Relaxed surfaces of Sr7Ni2Pd15 (P-3m1)

Miller indices refer to the conventional cell with roughly a = 5.5 Å, c = 17.5 Å. A slab's termination, or an adsorbate's site, needn't be the most stable one. Unless it was free, the lattice is the bulk crystal's, which may come from another functional.

A (0001) slab (8 Ni, 60 Pd and 28 Sr atoms), relaxed in PBEsol:
96
Lattice="5.4592 0 0 0 9.4557 0 0 0 50.4047" pbc="T T F"
Pd 0 9.416 7.826
Sr 2.73 1.452 8.176
Sr 0 6.371 8.267
Pd 0 1.589 9.959
Pd 1.373 3.95 9.958
Pd 4.086 3.95 9.958
Pd 2.73 6.279 9.996
Pd 1.369 8.649 10.003
Pd 4.09 8.649 10.003
Sr 2.73 1.585 11.618
Sr 0 6.288 11.653
Pd 0 3.145 12.198
Pd 2.73 7.878 12.229
Sr 0 -0.001 12.875
Sr 2.73 4.721 12.865
Pd 2.73 -0.001 14.48
Pd 1.367 2.363 14.472
Pd 4.092 2.363 14.472
Pd 0 4.725 14.474
Pd 1.365 7.085 14.487
Pd 4.095 7.085 14.487
Sr 0 -0.001 16.445
Ni 2.73 1.575 16.443
Sr 2.73 4.724 16.444
Ni 0 6.294 16.449
Ni 0 3.153 16.468
Ni 2.73 7.879 16.473
Pd 1.365 2.362 18.436
Pd 4.094 2.362 18.436
Pd 0 4.724 18.441
Pd 1.365 7.089 18.438
Pd 4.094 7.089 18.438
Pd 2.73 9.455 18.437
Sr 2.73 4.726 20.018
Sr 0 9.454 20.017
Pd 2.73 1.575 20.708
Pd 0 6.302 20.71
Sr 0 3.15 21.271
Sr 2.73 7.878 21.272
Pd 1.362 0.786 22.947
Pd 4.097 0.786 22.947
Pd 2.73 3.154 22.947
Pd 1.368 5.513 22.948
Pd 4.092 5.513 22.948
Pd 0 7.882 22.948
Sr 0 3.152 24.636
Sr 2.73 7.88 24.636
Pd 0 0.001 25.202
Pd 2.73 4.728 25.203
Sr 2.73 1.576 25.769
Sr 0 6.304 25.769
Pd 0 1.574 27.457
Pd 1.368 3.943 27.458
Pd 4.092 3.943 27.458
Pd 2.73 6.301 27.457
Pd 1.362 8.671 27.457
Pd 4.097 8.671 27.457
Sr 2.73 1.578 29.133
Sr 0 6.306 29.133
Pd 0 3.153 29.697
Pd 2.73 7.881 29.695
Sr 0 0.002 30.387
Sr 2.73 4.73 30.388
Pd 2.73 0.004 31.964
Pd 1.365 2.366 31.969
Pd 4.095 2.366 31.969
Pd 0 4.729 31.967
Pd 1.365 7.095 31.967
Pd 4.095 7.095 31.967
Ni 2.73 1.575 33.936
Ni 0 6.304 33.931
Sr 0 0.004 33.96
Ni 0 3.153 33.962
Sr 2.73 4.729 33.959
Ni 2.73 7.889 33.955
Pd 2.73 0.003 35.931
Pd 1.363 2.365 35.933
Pd 4.097 2.365 35.933
Pd 0 4.729 35.924
Pd 1.365 7.098 35.918
Pd 4.094 7.098 35.918
Sr 0 0.007 37.54
Sr 2.73 4.728 37.53
Pd 2.73 1.583 38.207
Pd 0 6.305 38.175
Sr 0 3.142 38.787
Sr 2.73 7.896 38.752
Pd 1.356 0.778 40.446
Pd 4.103 0.778 40.446
Pd 2.73 3.139 40.446
Pd 1.36 5.534 40.401
Pd 4.099 5.534 40.401
Pd 0 7.904 40.409
Sr 2.73 7.812 42.137
Sr 0 3.276 42.229
Pd 2.73 4.767 42.579

A (0001) slab (4 Ni, 30 Pd and 14 Sr atoms), relaxed in PBEsol with the first 35 atoms held:
48
Lattice="5.4592 0 0 -2.7296 4.7278 0 0 0 49.7159" pbc="T T F"
Pd 0 0 12.197
Sr 2.73 1.576 12.765
Pd 0 1.572 14.454
Pd -1.368 3.942 14.454
Pd 1.368 3.942 14.454
Sr 2.73 1.576 16.131
Pd 0 3.152 16.694
Sr 0 0 17.383
Pd -1.364 2.364 18.967
Pd 1.364 2.364 18.967
Pd 0 4.727 18.967
Sr 0 0 20.948
Ni 2.73 1.576 20.934
Ni 0 3.152 20.963
Pd 2.73 0.001 22.929
Pd 1.365 2.364 22.929
Pd 4.094 2.364 22.929
Sr 0 0 24.514
Pd 2.73 1.576 25.202
Sr 0 3.152 25.765
Pd 1.362 0.786 27.442
Pd 4.097 0.786 27.442
Pd 2.73 3.155 27.442
Sr 0 3.152 29.132
Pd 0 0 29.699
Sr 2.73 1.576 30.267
Pd 0 1.572 31.957
Pd -1.368 3.942 31.957
Pd 1.368 3.942 31.957
Sr 2.73 1.576 33.633
Pd 0 3.152 34.196
Sr 0 0 34.885
Pd -1.364 2.364 36.47
Pd 1.364 2.364 36.47
Pd 0 4.727 36.47
Pd 2.73 1.576 7.814
Sr 0 3.152 8.075
Pd 1.356 0.783 9.959
Pd 4.103 0.783 9.959
Pd 2.73 3.162 9.959
Sr 0 3.152 11.588
Sr 0 0 38.421
Ni 2.73 1.576 38.445
Ni 0 3.152 38.462
Pd 2.73 0.002 40.424
Pd 1.367 2.363 40.424
Pd 4.093 2.363 40.424
Sr 0 0 41.951
